Relaxed crystal structures

CsNaPdSb2 (Cmcm), relaxed in r2SCAN+rVV10:
{"group": "Cmcm", "cell": {"a": 7.441, "b": 13.509, "c": 6.241}, "sites": [["Cs", "4c", 0, 0.3971, 0.25], ["Na", "4c", 0, 0.8103, 0.25], ["Pd", "4a", 0, 0, 0], ["Sb", "8g", 0.1871, 0.1227, 0.25]]}

Cs2HgPdCl6 (I4/mmm), relaxed in r2SCAN+rVV10:
{"group": "I4/mmm", "cell": {"a": 7.388, "c": 10.585}, "sites": [["Cs", "4d", 0, 0.5, 0.25], ["Pd", "2a", 0, 0, 0], ["Hg", "2b", 0, 0, 0.5], ["Cl", "8h", 0.2224, 0.2224, 0], ["Cl", "4e", 0, 0, 0.2774]]}

Cs3PdH3 (P4/mmm), relaxed in r2SCAN+rVV10:
{"group": "P4/mmm", "cell": {"a": 5.601, "c": 6.146}, "sites": [["Cs", "2f", 0, 0.5, 0], ["Cs", "1b", 0, 0, 0.5], ["Pd", "1d", 0.5, 0.5, 0.5], ["H", "1a", 0, 0, 0], ["H", "2h", 0.5, 0.5, 0.2294]]}

Cs2PdI6 (I4/mmm), relaxed in r2SCAN+rVV10:
{"group": "I4/mmm", "cell": {"a": 8.949, "c": 9.045}, "sites": [["Cs", "4d", 0, 0.5, 0.25], ["Pd", "2a", 0, 0, 0], ["I", "8h", 0.2094, 0.2094, 0], ["I", "4e", 0, 0, 0.3398]]}

NeCs2PdI6 (Fm-3m), relaxed in r2SCAN+rVV10:
{"group": "Fm-3m", "cell": {"a": 11.588}, "sites": [["Cs", "8c", 0.25, 0.25, 0.25], ["Pd", "4a", 0, 0, 0], ["Ne", "4b", 0.5, 0.5, 0.5], ["I", "24e", 0.2322, 0, 0]]}

NeCs2PdBr6 (Fm-3m), relaxed in r2SCAN+rVV10:
{"group": "Fm-3m", "cell": {"a": 10.837}, "sites": [["Cs", "8c", 0.25, 0.25, 0.25], ["Pd", "4a", 0, 0, 0], ["Ne", "4b", 0.5, 0.5, 0.5], ["Br", "24e", 0.2288, 0, 0]]}

ArCs2PdBr6 (Fm-3m), relaxed in r2SCAN+rVV10:
{"group": "Fm-3m", "cell": {"a": 11.218}, "sites": [["Cs", "8c", 0.25, 0.25, 0.25], ["Pd", "4a", 0, 0, 0], ["Ar", "4b", 0.5, 0.5, 0.5], ["Br", "24e", 0.2203, 0, 0]]}

HeCs2PdI6 (Fm-3m), relaxed in r2SCAN+rVV10:
{"group": "Fm-3m", "cell": {"a": 11.458}, "sites": [["Cs", "8c", 0.25, 0.25, 0.25], ["Pd", "4a", 0, 0, 0], ["He", "4b", 0.5, 0.5, 0.5], ["I", "24e", 0.2352, 0, 0]]}
